Relaxed crystal structures

Th7Co3 (P63mc), relaxed in LDA:
{"group": "P6_3mc", "cell": {"a": 9.507, "c": 6.017}, "sites": [["Th", "2b", "1/3", "2/3", 0], ["Th", "6c", 0.1259, 0.8741, 0.1939], ["Th", "6c", 0.456, 0.544, 0.4946], ["Co", "6c", 0.1841, 0.8159, 0.7436]]}

Th6ScNi3 (P63mc), relaxed in LDA:
{"group": "P6_3mc", "cell": {"a": 9.535, "c": 5.959}, "sites": [["Sc", "2b", "1/3", "2/3", 0], ["Th", "6c", 0.1288, 0.8712, 0.1802], ["Th", "6c", 0.4558, 0.5442, 0.4839], ["Ni", "6c", 0.1874, 0.8126, 0.7497]]}

Th7Ru3 (P63mc), relaxed in LDA:
{"group": "P6_3mc", "cell": {"a": 9.72, "c": 6.178}, "sites": [["Th", "2b", "1/3", "2/3", 0], ["Th", "6c", 0.1256, 0.8744, 0.2091], ["Th", "6c", 0.4585, 0.5415, 0.4961], ["Ru", "6c", 0.1855, 0.8145, 0.7503]]}

Th4Pa3Ru3 (P63mc), relaxed in LDA:
{"group": "P6_3mc", "cell": {"a": 9.692, "c": 5.843}, "sites": [["Th", "2b", "1/3", "2/3", 0], ["Th", "6c", 0.1308, 0.8692, 0.1782], ["Pa", "6c", 0.4572, 0.5428, 0.4651], ["Ru", "6c", 0.1916, 0.8084, 0.6938]]}

Th6PaRu3 (P63mc), relaxed in LDA:
{"group": "P6_3mc", "cell": {"a": 9.657, "c": 6.126}, "sites": [["Pa", "2b", "1/3", "2/3", 0], ["Th", "6c", 0.1276, 0.8724, 0.2112], ["Th", "6c", 0.4583, 0.5417, 0.4957], ["Ru", "6c", 0.1911, 0.8089, 0.7741]]}
